Relaxed structures from a DFT study of these cases:
- a 2-atom Ni cluster on W(110)
- a single Ni adatom on W(110)
- a 3-atom Ni cluster on W(110)
- a 4-atom Ni cluster on W(110)
- a 5-atom Ni cluster on W(110)
- a 6-atom Ni cluster on W(110)

They can include metastable forms and reference structures, such as a clean host or a free molecule. Learned potentials proposed many of the starting structures, and made any amorphous part.

A slab (NiW96), relaxed in r2SCAN+rVV10 with the first 48 atoms held:
97
Lattice="10.9521 -7.7443 0 7.3014 10.3257 0 0 0 25.2" pbc="T T F"
W 7.301 -5.163 2
W 10.039 -5.163 2
W 3.651 -2.581 2
W 6.389 -2.581 2
W 9.127 -2.581 2
W 11.865 -2.581 2
W 0 0 2
W 2.738 0 2
W 5.476 0 2
W 8.214 0 2
W 10.952 0 2
W 13.69 0 2
W 1.825 2.581 2
W 4.563 2.581 2
W 7.301 2.581 2
W 10.039 2.581 2
W 12.778 2.581 2
W 15.516 2.581 2
W 3.651 5.163 2
W 6.389 5.163 2
W 9.127 5.163 2
W 11.865 5.163 2
W 5.476 7.744 2
W 8.214 7.744 2
W 9.127 -6.454 4.236
W 5.476 -3.872 4.236
W 8.214 -3.872 4.236
W 10.952 -3.872 4.236
W 1.825 -1.291 4.236
W 4.563 -1.291 4.236
W 7.301 -1.291 4.236
W 10.039 -1.291 4.236
W 12.778 -1.291 4.236
W 0.913 1.291 4.236
W 3.651 1.291 4.236
W 6.389 1.291 4.236
W 9.127 1.291 4.236
W 11.865 1.291 4.236
W 14.603 1.291 4.236
W 2.738 3.872 4.236
W 5.476 3.872 4.236
W 8.214 3.872 4.236
W 10.952 3.872 4.236
W 13.69 3.872 4.236
W 4.563 6.454 4.236
W 7.301 6.454 4.236
W 10.039 6.454 4.236
W 6.389 9.035 4.236
W 10.95 -7.742 6.485
W 7.305 -5.164 6.485
W 10.05 -5.148 6.457
W 6.387 -2.585 6.482
W 9.126 -2.577 6.477
W 11.865 -2.581 6.478
W 2.736 -0.002 6.482
W 5.475 -0.002 6.48
W 8.211 0.002 6.48
W 10.947 -0.001 6.477
W 13.68 -0.015 6.457
W 16.425 0.001 6.485
W 1.83 2.582 6.477
W 4.567 2.579 6.48
W 7.303 2.583 6.48
W 10.042 2.584 6.482
W 12.779 2.579 6.485
W 15.515 2.582 6.487
W 3.652 5.158 6.477
W 6.39 5.166 6.482
W 9.128 5.164 6.485
W 11.87 5.159 6.485
W 8.208 7.748 6.486
W 10.951 7.743 6.485
W 8.22 -3.865 8.638
W 10.954 -3.869 8.63
W 4.562 -1.293 8.643
W 7.292 -1.288 8.642
W 10.038 -1.29 8.64
W 12.775 -1.294 8.63
W 0.918 1.299 8.638
W 3.657 1.283 8.642
W 6.389 1.291 8.644
W 9.121 1.298 8.642
W 11.86 1.283 8.638
W 2.74 3.871 8.64
W 5.485 3.869 8.642
W 8.216 3.874 8.643
W 10.963 3.871 8.644
W 4.558 6.446 8.638
W 12.782 6.443 8.644
W 7.296 6.464 8.644
W 10.039 6.454 8.646
W 9.115 9.036 8.644
W 9.159 -6.409 8.657
W 14.572 1.246 8.657
W 17.322 1.304 8.688
W 13.709 3.859 8.69
Ni 15.493 2.597 10.399

A slab (NiW96), relaxed in RPBE with the first 48 atoms held:
97
Lattice="11.0765 -7.8323 0 7.3843 10.443 0 0 0 25.4863" pbc="T T F"
W 7.384 -5.222 2.023
W 10.153 -5.222 2.023
W 3.692 -2.61 2.023
W 6.462 -2.61 2.023
W 9.231 -2.61 2.023
W 12 -2.61 2.023
W 0 0 2.023
W 2.769 0 2.023
W 5.538 0 2.023
W 8.307 0 2.023
W 11.076 0 2.023
W 13.846 0 2.023
W 1.846 2.61 2.023
W 4.615 2.61 2.023
W 7.384 2.61 2.023
W 10.153 2.61 2.023
W 12.923 2.61 2.023
W 15.692 2.61 2.023
W 3.693 5.222 2.023
W 6.462 5.222 2.023
W 9.231 5.222 2.023
W 12 5.222 2.023
W 5.538 7.832 2.023
W 8.307 7.832 2.023
W 9.231 -6.527 4.284
W 5.538 -3.916 4.284
W 8.307 -3.916 4.284
W 11.076 -3.916 4.284
W 1.846 -1.306 4.284
W 4.615 -1.306 4.284
W 7.384 -1.306 4.284
W 10.153 -1.306 4.284
W 12.923 -1.306 4.284
W 0.923 1.306 4.284
W 3.692 1.306 4.284
W 6.462 1.306 4.284
W 9.231 1.306 4.284
W 12 1.306 4.284
W 14.769 1.306 4.284
W 2.769 3.916 4.284
W 5.538 3.916 4.284
W 8.307 3.916 4.284
W 11.076 3.916 4.284
W 13.846 3.916 4.284
W 4.615 6.527 4.284
W 7.384 6.527 4.284
W 10.153 6.527 4.284
W 6.462 9.138 4.284
W 10.165 -5.206 6.529
W 12 -2.611 6.55
W 11.072 -0.001 6.55
W 13.835 -0.016 6.529
W 11.074 -7.829 6.559
W 7.388 -5.223 6.558
W 6.46 -2.614 6.554
W 9.229 -2.606 6.55
W 2.766 -0.002 6.554
W 5.537 -0.002 6.552
W 8.304 0.002 6.552
W 16.611 0.001 6.559
W 1.851 2.611 6.55
W 4.619 2.608 6.553
W 7.386 2.613 6.552
W 10.156 2.613 6.554
W 12.925 2.607 6.558
W 15.692 2.611 6.563
W 3.693 5.217 6.55
W 6.462 5.225 6.554
W 9.232 5.223 6.557
W 12.006 5.217 6.558
W 8.3 7.837 6.559
W 11.075 7.831 6.557
W 8.313 -3.909 8.73
W 11.079 -3.912 8.72
W 4.613 -1.308 8.734
W 7.375 -1.302 8.733
W 10.152 -1.304 8.731
W 12.92 -1.309 8.72
W 0.928 1.314 8.73
W 3.699 1.298 8.733
W 6.461 1.305 8.735
W 9.224 1.313 8.733
W 11.994 1.297 8.73
W 2.771 3.915 8.732
W 5.548 3.913 8.733
W 8.309 3.919 8.734
W 11.088 3.915 8.735
W 4.609 6.519 8.73
W 7.379 6.537 8.735
W 10.153 6.527 8.736
W 12.928 6.517 8.735
W 9.219 9.139 8.735
W 9.263 -6.482 8.754
W 14.737 1.26 8.754
W 17.52 1.318 8.78
W 13.863 3.904 8.782
Ni 15.67 2.626 10.541

A slab (Ni2W96), relaxed in r2SCAN+rVV10 with the first 48 atoms held:
98
Lattice="10.9521 -7.7443 0 7.3014 10.3257 0 0 0 25.2" pbc="T T F"
W 7.301 -5.163 2
W 10.039 -5.163 2
W 3.651 -2.581 2
W 6.389 -2.581 2
W 9.127 -2.581 2
W 11.865 -2.581 2
W 0 0 2
W 2.738 0 2
W 5.476 0 2
W 8.214 0 2
W 10.952 0 2
W 13.69 0 2
W 1.825 2.581 2
W 4.563 2.581 2
W 7.301 2.581 2
W 10.039 2.581 2
W 12.778 2.581 2
W 15.516 2.581 2
W 3.651 5.163 2
W 6.389 5.163 2
W 9.127 5.163 2
W 11.865 5.163 2
W 5.476 7.744 2
W 8.214 7.744 2
W 9.127 -6.454 4.236
W 5.476 -3.872 4.236
W 8.214 -3.872 4.236
W 10.952 -3.872 4.236
W 1.825 -1.291 4.236
W 4.563 -1.291 4.236
W 7.301 -1.291 4.236
W 10.039 -1.291 4.236
W 12.778 -1.291 4.236
W 0.913 1.291 4.236
W 3.651 1.291 4.236
W 6.389 1.291 4.236
W 9.127 1.291 4.236
W 11.865 1.291 4.236
W 14.603 1.291 4.236
W 2.738 3.872 4.236
W 5.476 3.872 4.236
W 8.214 3.872 4.236
W 10.952 3.872 4.236
W 13.69 3.872 4.236
W 4.563 6.454 4.236
W 7.301 6.454 4.236
W 10.039 6.454 4.236
W 6.389 9.035 4.236
W 10.95 -7.741 6.478
W 10.041 -5.158 6.481
W 6.383 -2.598 6.46
W 9.125 -2.576 6.486
W 11.86 -2.575 6.49
W 2.734 0.001 6.478
W 5.467 -0.016 6.462
W 8.209 0.001 6.491
W 10.946 0.006 6.488
W 13.688 -0.003 6.485
W 1.828 2.585 6.485
W 4.569 2.575 6.488
W 7.307 2.581 6.491
W 10.049 2.598 6.462
W 12.781 2.58 6.478
W 15.518 2.578 6.478
W 3.656 5.157 6.491
W 6.39 5.158 6.486
W 9.133 5.179 6.46
W 11.87 5.164 6.475
W 14.607 5.156 6.477
W 5.474 7.739 6.481
W 10.947 7.743 6.475
W 8.209 7.752 6.477
W 9.135 -6.457 8.643
W 11.86 -6.444 8.643
W 8.215 -3.888 8.64
W 10.95 -3.862 8.645
W 1.818 -1.281 8.643
W 4.555 -1.303 8.626
W 12.765 -1.29 8.648
W 3.65 1.283 8.64
W 11.866 1.299 8.64
W 14.607 1.281 8.643
W 17.333 1.294 8.643
W 2.751 3.871 8.647
W 10.961 3.884 8.626
W 13.698 3.863 8.642
W 4.565 6.444 8.645
W 12.778 6.444 8.63
W 7.301 6.469 8.64
W 10.039 6.463 8.63
W 7.27 -1.353 8.657
W 10.011 -1.266 8.686
W 6.353 1.227 8.696
W 9.162 1.354 8.696
W 5.505 3.847 8.686
W 8.245 3.935 8.657
Ni 8.076 0.092 10.409
Ni 7.442 2.488 10.408

A slab (Ni2W96), relaxed in r2SCAN+rVV10 with the first 48 atoms held:
98
Lattice="10.9521 -7.7443 0 7.3014 10.3257 0 0 0 25.2" pbc="T T F"
W 7.301 -5.163 2
W 10.039 -5.163 2
W 3.651 -2.581 2
W 6.389 -2.581 2
W 9.127 -2.581 2
W 11.865 -2.581 2
W 0 0 2
W 2.738 0 2
W 5.476 0 2
W 8.214 0 2
W 10.952 0 2
W 13.69 0 2
W 1.825 2.581 2
W 4.563 2.581 2
W 7.301 2.581 2
W 10.039 2.581 2
W 12.778 2.581 2
W 15.516 2.581 2
W 3.651 5.163 2
W 6.389 5.163 2
W 9.127 5.163 2
W 11.865 5.163 2
W 5.476 7.744 2
W 8.214 7.744 2
W 9.127 -6.454 4.236
W 5.476 -3.872 4.236
W 8.214 -3.872 4.236
W 10.952 -3.872 4.236
W 1.825 -1.291 4.236
W 4.563 -1.291 4.236
W 7.301 -1.291 4.236
W 10.039 -1.291 4.236
W 12.778 -1.291 4.236
W 0.913 1.291 4.236
W 3.651 1.291 4.236
W 6.389 1.291 4.236
W 9.127 1.291 4.236
W 11.865 1.291 4.236
W 14.603 1.291 4.236
W 2.738 3.872 4.236
W 5.476 3.872 4.236
W 8.214 3.872 4.236
W 10.952 3.872 4.236
W 13.69 3.872 4.236
W 4.563 6.454 4.236
W 7.301 6.454 4.236
W 10.039 6.454 4.236
W 6.389 9.035 4.236
W 10.951 -7.739 6.486
W 10.034 -5.162 6.492
W 12.772 -5.157 6.488
W 3.653 -2.578 6.485
W 6.395 -2.587 6.488
W 9.132 -2.582 6.492
W 11.874 -2.565 6.461
W 2.733 0.006 6.49
W 5.481 -0.006 6.49
W 8.215 -0.005 6.486
W 10.958 0.016 6.459
W 13.695 0.001 6.474
W 4.561 2.578 6.485
W 7.3 2.577 6.48
W 10.035 2.589 6.477
W 12.773 2.58 6.474
W 15.51 2.565 6.459
W 14.594 5.146 6.461
W 3.655 5.162 6.479
W 6.391 5.16 6.478
W 9.124 5.166 6.478
W 11.861 5.164 6.478
W 5.481 7.737 6.477
W 8.216 7.749 6.481
W 13.691 -3.864 8.64
W 1.824 -1.28 8.645
W 4.576 -1.292 8.648
W 12.786 -1.279 8.626
W 3.638 1.292 8.648
W 6.39 1.28 8.645
W 9.126 1.307 8.64
W 11.865 1.299 8.63
W 14.603 1.282 8.63
W 5.481 3.862 8.643
W 8.206 3.876 8.642
W 10.945 3.881 8.642
W 13.682 3.86 8.626
W 4.571 6.444 8.642
W 7.31 6.45 8.642
W 12.777 6.446 8.64
W 10.035 6.464 8.643
W 6.39 9.019 8.64
W 11.838 -6.429 8.685
W 8.178 -3.936 8.697
W 10.988 -3.808 8.697
W 7.329 -1.316 8.685
W 10.071 -1.228 8.656
W 16.396 3.809 8.656
Ni 9.899 -5.069 10.408
Ni 9.264 -2.673 10.408

A slab (Ni2W96), relaxed in RPBE with the first 48 atoms held:
98
Lattice="11.0765 -7.8323 0 7.3843 10.443 0 0 0 25.4863" pbc="T T F"
W 7.384 -5.222 2.023
W 10.153 -5.222 2.023
W 3.692 -2.61 2.023
W 6.462 -2.61 2.023
W 9.231 -2.61 2.023
W 12 -2.61 2.023
W 0 0 2.023
W 2.769 0 2.023
W 5.538 0 2.023
W 8.307 0 2.023
W 11.076 0 2.023
W 13.846 0 2.023
W 1.846 2.61 2.023
W 4.615 2.61 2.023
W 7.384 2.61 2.023
W 10.153 2.61 2.023
W 12.923 2.61 2.023
W 15.692 2.61 2.023
W 3.693 5.222 2.023
W 6.462 5.222 2.023
W 9.231 5.222 2.023
W 12 5.222 2.023
W 5.538 7.832 2.023
W 8.307 7.832 2.023
W 9.231 -6.527 4.284
W 5.538 -3.916 4.284
W 8.307 -3.916 4.284
W 11.076 -3.916 4.284
W 1.846 -1.306 4.284
W 4.615 -1.306 4.284
W 7.384 -1.306 4.284
W 10.153 -1.306 4.284
W 12.923 -1.306 4.284
W 0.923 1.306 4.284
W 3.692 1.306 4.284
W 6.462 1.306 4.284
W 9.231 1.306 4.284
W 12 1.306 4.284
W 14.769 1.306 4.284
W 2.769 3.916 4.284
W 5.538 3.916 4.284
W 8.307 3.916 4.284
W 11.076 3.916 4.284
W 13.846 3.916 4.284
W 4.615 6.527 4.284
W 7.384 6.527 4.284
W 10.153 6.527 4.284
W 6.462 9.138 4.284
W 6.455 -2.628 6.53
W 5.53 -0.017 6.534
W 10.162 2.628 6.534
W 9.237 5.239 6.53
W 12.004 5.223 6.546
W 14.773 5.214 6.549
W 8.303 7.84 6.55
W 11.071 7.831 6.547
W 11.075 -7.828 6.551
W 10.155 -5.216 6.553
W 9.228 -2.605 6.559
W 11.993 -2.603 6.565
W 2.766 0.002 6.551
W 8.303 0.001 6.567
W 11.069 0.008 6.562
W 13.843 -0.004 6.558
W 1.849 2.615 6.558
W 4.622 2.603 6.562
W 7.389 2.61 6.567
W 12.926 2.609 6.551
W 15.694 2.607 6.551
W 3.699 5.214 6.565
W 6.464 5.216 6.559
W 5.536 7.827 6.553
W 9.239 -6.53 8.734
W 11.995 -6.517 8.734
W 8.308 -3.933 8.731
W 11.074 -3.905 8.735
W 1.838 -1.296 8.733
W 4.605 -1.32 8.716
W 12.909 -1.304 8.738
W 3.691 1.296 8.731
W 12 1.315 8.731
W 14.773 1.295 8.734
W 17.53 1.309 8.734
W 2.783 3.915 8.738
W 11.087 3.931 8.716
W 13.854 3.907 8.733
W 4.618 6.515 8.735
W 7.384 6.544 8.732
W 10.154 6.537 8.721
W 12.922 6.517 8.721
W 7.349 -1.373 8.75
W 10.121 -1.277 8.781
W 6.426 1.234 8.794
W 9.266 1.377 8.794
W 5.57 3.888 8.781
W 8.342 3.983 8.75
Ni 8.186 0.078 10.546
Ni 7.505 2.534 10.546

A slab (Ni3W96), relaxed in r2SCAN+rVV10 with the first 48 atoms held:
99
Lattice="10.9521 -7.7443 0 7.3014 10.3257 0 0 0 25.2" pbc="T T F"
W 7.301 -5.163 2
W 10.039 -5.163 2
W 3.651 -2.581 2
W 6.389 -2.581 2
W 9.127 -2.581 2
W 11.865 -2.581 2
W 0 0 2
W 2.738 0 2
W 5.476 0 2
W 8.214 0 2
W 10.952 0 2
W 13.69 0 2
W 1.825 2.581 2
W 4.563 2.581 2
W 7.301 2.581 2
W 10.039 2.581 2
W 12.778 2.581 2
W 15.516 2.581 2
W 3.651 5.163 2
W 6.389 5.163 2
W 9.127 5.163 2
W 11.865 5.163 2
W 5.476 7.744 2
W 8.214 7.744 2
W 9.127 -6.454 4.236
W 5.476 -3.872 4.236
W 8.214 -3.872 4.236
W 10.952 -3.872 4.236
W 1.825 -1.291 4.236
W 4.563 -1.291 4.236
W 7.301 -1.291 4.236
W 10.039 -1.291 4.236
W 12.778 -1.291 4.236
W 0.913 1.291 4.236
W 3.651 1.291 4.236
W 6.389 1.291 4.236
W 9.127 1.291 4.236
W 11.865 1.291 4.236
W 14.603 1.291 4.236
W 2.738 3.872 4.236
W 5.476 3.872 4.236
W 8.214 3.872 4.236
W 10.952 3.872 4.236
W 13.69 3.872 4.236
W 4.563 6.454 4.236
W 7.301 6.454 4.236
W 10.039 6.454 4.236
W 6.389 9.035 4.236
W 7.297 -5.16 6.481
W 10.032 -5.182 6.464
W 3.65 -2.573 6.487
W 6.386 -2.573 6.491
W 9.133 -2.59 6.493
W 11.868 -2.587 6.495
W 14.611 -2.562 6.46
W 2.735 0.006 6.495
W 5.47 0.009 6.494
W 8.217 -0.008 6.491
W 10.953 -0.009 6.487
W 13.691 0.016 6.463
W 1.825 2.581 6.494
W 4.571 2.6 6.464
W 7.306 2.579 6.481
W 10.041 2.574 6.479
W 12.773 2.588 6.476
W 15.51 2.581 6.475
W 6.395 5.163 6.475
W 9.131 5.156 6.476
W 11.863 5.17 6.479
W 5.476 7.744 6.471
W 8.213 7.728 6.462
W 7.294 10.307 6.46
W 5.468 -3.853 8.643
W 8.215 -3.882 8.645
W 7.301 -1.291 8.649
W 15.521 -1.273 8.625
W 6.388 1.301 8.645
W 9.135 1.271 8.643
W 11.863 1.304 8.645
W 14.593 1.302 8.633
W 5.487 3.887 8.627
W 8.223 3.861 8.645
W 10.952 3.872 8.642
W 13.682 3.883 8.645
W 16.417 3.858 8.627
W 7.311 6.442 8.633
W 10.041 6.44 8.645
W 6.383 9.017 8.625
W 10.924 -3.955 8.696
W 13.736 -3.795 8.688
W 4.536 -1.265 8.688
W 10.067 -1.316 8.688
W 12.801 -1.228 8.665
W 0.868 1.213 8.687
W 3.679 1.374 8.695
W 9.103 8.973 8.665
Ni 12.062 -2.762 10.405
Ni 2.544 0.178 10.404
Ni 1.826 2.581 10.435

A slab (Ni3W96), relaxed in r2SCAN+rVV10 with the first 48 atoms held:
99
Lattice="10.9521 -7.7443 0 7.3014 10.3257 0 0 0 25.2" pbc="T T F"
W 7.301 -5.163 2
W 10.039 -5.163 2
W 3.651 -2.581 2
W 6.389 -2.581 2
W 9.127 -2.581 2
W 11.865 -2.581 2
W 0 0 2
W 2.738 0 2
W 5.476 0 2
W 8.214 0 2
W 10.952 0 2
W 13.69 0 2
W 1.825 2.581 2
W 4.563 2.581 2
W 7.301 2.581 2
W 10.039 2.581 2
W 12.778 2.581 2
W 15.516 2.581 2
W 3.651 5.163 2
W 6.389 5.163 2
W 9.127 5.163 2
W 11.865 5.163 2
W 5.476 7.744 2
W 8.214 7.744 2
W 9.127 -6.454 4.236
W 5.476 -3.872 4.236
W 8.214 -3.872 4.236
W 10.952 -3.872 4.236
W 1.825 -1.291 4.236
W 4.563 -1.291 4.236
W 7.301 -1.291 4.236
W 10.039 -1.291 4.236
W 12.778 -1.291 4.236
W 0.913 1.291 4.236
W 3.651 1.291 4.236
W 6.389 1.291 4.236
W 9.127 1.291 4.236
W 11.865 1.291 4.236
W 14.603 1.291 4.236
W 2.738 3.872 4.236
W 5.476 3.872 4.236
W 8.214 3.872 4.236
W 10.952 3.872 4.236
W 13.69 3.872 4.236
W 4.563 6.454 4.236
W 7.301 6.454 4.236
W 10.039 6.454 4.236
W 6.389 9.035 4.236
W 10.024 -5.17 6.462
W 12.762 -5.177 6.46
W 3.659 -2.583 6.476
W 6.396 -2.58 6.479
W 9.135 -2.579 6.487
W 11.872 -2.583 6.495
W 0 0 6.471
W 2.74 -0.006 6.475
W 5.48 -0.003 6.481
W 8.223 0 6.49
W 10.962 -0.003 6.493
W 13.706 0.013 6.464
W 4.548 2.568 6.464
W 7.291 2.584 6.494
W 10.031 2.581 6.49
W 12.773 2.585 6.481
W 15.513 2.587 6.475
W 3.651 5.163 6.495
W 6.382 5.164 6.495
W 9.118 5.161 6.487
W 11.857 5.162 6.479
W 14.595 5.165 6.475
W 5.492 7.758 6.46
W 8.229 7.751 6.462
W 11.85 -6.464 8.624
W 5.476 -3.872 8.643
W 8.2 -3.875 8.644
W 1.84 -1.296 8.633
W 4.576 -1.295 8.645
W 7.321 -1.292 8.643
W 3.641 1.275 8.627
W 6.379 1.288 8.645
W 9.127 1.29 8.648
W 11.874 1.294 8.645
W 14.612 1.306 8.627
W 10.932 3.874 8.643
W 13.677 3.877 8.645
W 16.414 3.877 8.633
W 10.053 6.457 8.645
W 6.404 9.046 8.624
W 10.9 -3.915 8.664
W 13.632 -3.94 8.688
W 10.073 -1.309 8.688
W 12.846 -1.238 8.696
W 5.408 3.82 8.696
W 8.181 3.89 8.687
W 4.621 6.522 8.687
W 7.353 6.496 8.665
Ni 12.095 -2.709 10.407
Ni 14.599 -2.579 10.436
Ni 6.154 5.293 10.408

A slab (Ni3W96), relaxed in RPBE with the first 48 atoms held:
99
Lattice="11.0765 -7.8323 0 7.3843 10.443 0 0 0 25.4863" pbc="T T F"
W 7.384 -5.222 2.023
W 10.153 -5.222 2.023
W 3.692 -2.61 2.023
W 6.462 -2.61 2.023
W 9.231 -2.61 2.023
W 12 -2.61 2.023
W 0 0 2.023
W 2.769 0 2.023
W 5.538 0 2.023
W 8.307 0 2.023
W 11.076 0 2.023
W 13.846 0 2.023
W 1.846 2.61 2.023
W 4.615 2.61 2.023
W 7.384 2.61 2.023
W 10.153 2.61 2.023
W 12.923 2.61 2.023
W 15.692 2.61 2.023
W 3.693 5.222 2.023
W 6.462 5.222 2.023
W 9.231 5.222 2.023
W 12 5.222 2.023
W 5.538 7.832 2.023
W 8.307 7.832 2.023
W 9.231 -6.527 4.284
W 5.538 -3.916 4.284
W 8.307 -3.916 4.284
W 11.076 -3.916 4.284
W 1.846 -1.306 4.284
W 4.615 -1.306 4.284
W 7.384 -1.306 4.284
W 10.153 -1.306 4.284
W 12.923 -1.306 4.284
W 0.923 1.306 4.284
W 3.692 1.306 4.284
W 6.462 1.306 4.284
W 9.231 1.306 4.284
W 12 1.306 4.284
W 14.769 1.306 4.284
W 2.769 3.916 4.284
W 5.538 3.916 4.284
W 8.307 3.916 4.284
W 11.076 3.916 4.284
W 13.846 3.916 4.284
W 4.615 6.527 4.284
W 7.384 6.527 4.284
W 10.153 6.527 4.284
W 6.462 9.138 4.284
W 10.149 -5.242 6.537
W 14.776 -2.59 6.532
W 13.848 0.018 6.532
W 4.62 2.632 6.537
W 12.919 2.619 6.548
W 15.687 2.611 6.548
W 6.466 5.221 6.547
W 9.234 5.214 6.548
W 5.538 7.832 6.544
W 8.305 7.814 6.532
W 7.377 10.422 6.532
W 7.381 -5.219 6.554
W 3.691 -2.602 6.561
W 6.458 -2.602 6.564
W 9.239 -2.621 6.568
W 12.004 -2.617 6.571
W 2.765 0.006 6.571
W 5.53 0.01 6.568
W 8.31 -0.009 6.564
W 11.078 -0.009 6.56
W 1.846 2.611 6.573
W 7.388 2.608 6.554
W 10.155 2.603 6.552
W 11.998 5.229 6.552
W 5.53 -3.898 8.734
W 8.309 -3.927 8.736
W 7.384 -1.305 8.74
W 15.698 -1.286 8.716
W 6.46 1.316 8.736
W 9.238 1.287 8.734
W 11.998 1.321 8.735
W 14.76 1.318 8.723
W 5.548 3.932 8.718
W 8.315 3.905 8.736
W 11.076 3.916 8.733
W 13.838 3.927 8.736
W 16.605 3.9 8.718
W 7.393 6.514 8.723
W 10.155 6.511 8.735
W 6.455 9.118 8.716
W 11.049 -4.001 8.795
W 13.889 -3.832 8.789
W 4.587 -1.281 8.781
W 10.182 -1.33 8.781
W 12.948 -1.235 8.756
W 0.88 1.222 8.789
W 3.72 1.39 8.795
W 9.205 9.068 8.757
Ni 12.185 -2.768 10.546
Ni 2.585 0.155 10.546
Ni 1.847 2.61 10.579

A slab (Ni4W96), relaxed in r2SCAN+rVV10 with the first 48 atoms held:
100
Lattice="10.9521 -7.7443 0 7.3014 10.3257 0 0 0 25.2" pbc="T T F"
W 7.301 -5.163 2
W 10.039 -5.163 2
W 3.651 -2.581 2
W 6.389 -2.581 2
W 9.127 -2.581 2
W 11.865 -2.581 2
W 0 0 2
W 2.738 0 2
W 5.476 0 2
W 8.214 0 2
W 10.952 0 2
W 13.69 0 2
W 1.825 2.581 2
W 4.563 2.581 2
W 7.301 2.581 2
W 10.039 2.581 2
W 12.778 2.581 2
W 15.516 2.581 2
W 3.651 5.163 2
W 6.389 5.163 2
W 9.127 5.163 2
W 11.865 5.163 2
W 5.476 7.744 2
W 8.214 7.744 2
W 9.127 -6.454 4.236
W 5.476 -3.872 4.236
W 8.214 -3.872 4.236
W 10.952 -3.872 4.236
W 1.825 -1.291 4.236
W 4.563 -1.291 4.236
W 7.301 -1.291 4.236
W 10.039 -1.291 4.236
W 12.778 -1.291 4.236
W 0.913 1.291 4.236
W 3.651 1.291 4.236
W 6.389 1.291 4.236
W 9.127 1.291 4.236
W 11.865 1.291 4.236
W 14.603 1.291 4.236
W 2.738 3.872 4.236
W 5.476 3.872 4.236
W 8.214 3.872 4.236
W 10.952 3.872 4.236
W 13.69 3.872 4.236
W 4.563 6.454 4.236
W 7.301 6.454 4.236
W 10.039 6.454 4.236
W 6.389 9.035 4.236
W 10.021 -5.176 6.47
W 12.766 -5.162 6.494
W 3.661 -2.581 6.496
W 6.393 -2.578 6.496
W 9.122 -2.585 6.496
W 11.854 -2.582 6.496
W 14.591 -2.582 6.486
W 0.01 -0.006 6.487
W 2.749 -0.001 6.494
W 5.494 0.013 6.47
W 8.232 0.013 6.463
W 10.97 0.011 6.46
W 13.705 0.006 6.462
W 4.554 2.588 6.487
W 7.299 2.588 6.477
W 10.037 2.583 6.472
W 12.78 2.58 6.472
W 15.518 2.575 6.477
W 14.585 5.15 6.463
W 6.378 5.163 6.477
W 9.112 5.157 6.462
W 11.847 5.151 6.46
W 5.486 7.744 6.477
W 8.226 7.745 6.486
W 0.907 1.279 8.647
W 3.656 1.302 8.648
W 6.402 1.306 8.634
W 9.141 1.308 8.626
W 11.884 1.293 8.627
W 14.617 1.283 8.637
W 5.454 3.876 8.644
W 8.2 3.88 8.637
W 10.933 3.87 8.627
W 13.676 3.855 8.626
W 16.415 3.857 8.634
W 7.294 6.448 8.645
W 4.571 6.46 8.645
W 6.411 9.031 8.644
W 8.137 -3.939 8.693
W 10.882 -3.926 8.7
W 13.646 -3.852 8.684
W 1.869 -1.311 8.684
W 12.825 -1.253 8.671
W 4.633 -1.237 8.7
W 7.378 -1.224 8.693
W 10.098 -1.222 8.689
W 9.992 6.416 8.67
W 12.718 6.385 8.689
Ni 3.95 -2.732 10.414
Ni 6.488 -2.629 10.427
Ni 9.026 -2.533 10.428
Ni 11.565 -2.431 10.414

A slab (Ni4W96, net moment 1.2 μB), relaxed in r2SCAN+rVV10 with the first 48 atoms held:
100
Lattice="10.9521 -7.7443 0 7.3014 10.3257 0 0 0 25.2" pbc="T T F"
W 7.301 -5.163 2
W 10.039 -5.163 2
W 3.651 -2.581 2
W 6.389 -2.581 2
W 9.127 -2.581 2
W 11.865 -2.581 2
W 0 0 2
W 2.738 0 2
W 5.476 0 2
W 8.214 0 2
W 10.952 0 2
W 13.69 0 2
W 1.825 2.581 2
W 4.563 2.581 2
W 7.301 2.581 2
W 10.039 2.581 2
W 12.778 2.581 2
W 15.516 2.581 2
W 3.651 5.163 2
W 6.389 5.163 2
W 9.127 5.163 2
W 11.865 5.163 2
W 5.476 7.744 2
W 8.214 7.744 2
W 9.127 -6.454 4.236
W 5.476 -3.872 4.236
W 8.214 -3.872 4.236
W 10.952 -3.872 4.236
W 1.825 -1.291 4.236
W 4.563 -1.291 4.236
W 7.301 -1.291 4.236
W 10.039 -1.291 4.236
W 12.778 -1.291 4.236
W 0.913 1.291 4.236
W 3.651 1.291 4.236
W 6.389 1.291 4.236
W 9.127 1.291 4.236
W 11.865 1.291 4.236
W 14.603 1.291 4.236
W 2.738 3.872 4.236
W 5.476 3.872 4.236
W 8.214 3.872 4.236
W 10.952 3.872 4.236
W 13.69 3.872 4.236
W 4.563 6.454 4.236
W 7.301 6.454 4.236
W 10.039 6.454 4.236
W 6.389 9.035 4.236
W 10.956 -7.736 6.484
W 10.032 -5.153 6.49
W 12.771 -5.158 6.497
W 3.652 -2.581 6.486
W 6.383 -2.597 6.475
W 9.119 -2.576 6.5
W 11.853 -2.578 6.49
W 14.597 -2.588 6.484
W 2.747 0 6.49
W 5.487 -0.008 6.497
W 8.227 0.011 6.475
W 10.963 0.014 6.465
W 13.697 -0.005 6.477
W 4.567 2.573 6.49
W 7.302 2.58 6.486
W 10.046 2.597 6.455
W 12.784 2.577 6.471
W 15.522 2.576 6.477
W 14.593 5.148 6.465
W 6.383 5.16 6.478
W 9.116 5.17 6.473
W 11.852 5.151 6.455
W 5.48 7.741 6.476
W 8.215 7.75 6.479
W 11.857 -6.439 8.646
W 13.674 -3.87 8.646
W 1.829 -1.286 8.642
W 12.792 -1.284 8.64
W 3.672 1.275 8.647
W 11.887 1.302 8.628
W 14.623 1.277 8.642
W 9.178 1.371 8.639
W 13.687 3.848 8.628
W 5.473 3.867 8.642
W 8.208 3.894 8.64
W 10.947 3.875 8.616
W 16.427 3.856 8.64
W 4.568 6.444 8.642
W 12.719 6.378 8.639
W 7.286 6.464 8.641
W 10.016 6.452 8.64
W 6.399 9.033 8.642
W 8.161 -3.951 8.689
W 10.888 -3.827 8.7
W 4.574 -1.323 8.689
W 7.298 -1.288 8.724
W 10.096 -1.215 8.689
W 6.423 1.291 8.689
Ni 6.431 -2.701 10.409
Ni 8.944 -2.452 10.437
Ni 8.34 0.001 10.409
Ni 7.497 -1.429 11.947
